Relaxed point defects in CdLu2Se4 (Fd-3m)

Each is one defect in a periodic cell, named by the atoms that it adds and removes. Nearby atoms may have rearranged, and its site needn't be the most stable one. Unless it was free, the lattice is the bulk crystal's, which may come from another functional.

One Se vacancy (Cd10Lu20Se39), relaxed in r2SCAN+rVV10:
69
Lattice="-11.5007 0 0 17.251 11.5007 5.7503 -17.251 5.7503 -11.5007" pbc="T T T"
Lu -23.046 5.756 -11.492
Se -20.234 5.84 -11.417
Cd -14.95 8.007 -9.248
Se -22.878 5.853 -8.695
Se -20.162 8.554 -8.693
Lu -20.019 5.741 -8.64
Se -17.258 5.734 -8.576
Lu -11.361 8.605 -8.649
Se -11.627 11.366 -8.561
Cd -12.882 4.302 -7.175
Cd -7.182 10.116 -7.142
Se -11.625 8.701 -5.89
Se -14.307 11.366 -5.891
Se -17.322 2.957 -5.839
Lu -17.243 5.741 -5.825
Se -8.531 5.664 -5.847
Lu -11.501 11.508 -5.753
Se -5.828 14.458 -5.842
Se -14.439 5.857 -5.686
Se -5.633 8.548 -5.69
Se -8.723 11.639 -5.671
Se -11.417 14.281 -5.672
Lu -8.622 14.486 -5.724
Lu -14.377 8.611 -5.636
Cd -10.077 7.168 -4.343
Cd -4.308 12.935 -4.322
Se -8.68 2.809 -2.956
Se -5.657 5.837 -3.001
Se 0.079 11.622 -2.975
Lu -2.876 5.726 -2.873
Se -2.952 8.546 -2.931
Lu -5.765 8.617 -2.881
Lu -8.628 11.52 -2.882
Se 2.814 14.299 -2.94
Lu 0.024 14.466 -2.878
Lu -11.463 2.876 -2.778
Se -14.268 2.952 -2.782
Se -11.586 5.672 -2.792
Se -8.551 8.715 -2.822
Se -5.829 11.409 -2.792
Se -2.776 14.457 -2.798
Cd -7.14 4.317 -1.441
Cd -1.406 10.112 -1.406
Se -2.793 5.667 -0.084
Se -5.844 8.705 -0.098
Se 2.968 11.407 -0.091
Lu -2.765 2.865 0.001
Se -0.004 2.938 -0.008
Lu -0.001 5.689 -0.006
Lu 2.859 8.628 -0.031
Lu 5.768 11.507 0.008
Lu -2.865 14.368 0.004
Se -5.625 2.804 0.103
Se 2.805 5.818 0.1
Se 0.08 8.512 0.08
Se -2.949 11.582 0.138
Se 5.849 14.291 0.138
Cd -4.318 7.19 1.437
Cd 1.448 12.936 1.439
Se 0.115 5.825 2.794
Se 2.794 8.579 2.782
Se 5.846 11.588 2.788
Lu 2.872 5.878 2.856
Lu -0.027 8.637 2.867
Se 8.694 8.717 2.979
Se 11.427 11.414 2.965
Lu 8.633 11.526 2.977
Cd 4.34 10.11 4.35
Se 8.698 11.5 5.748
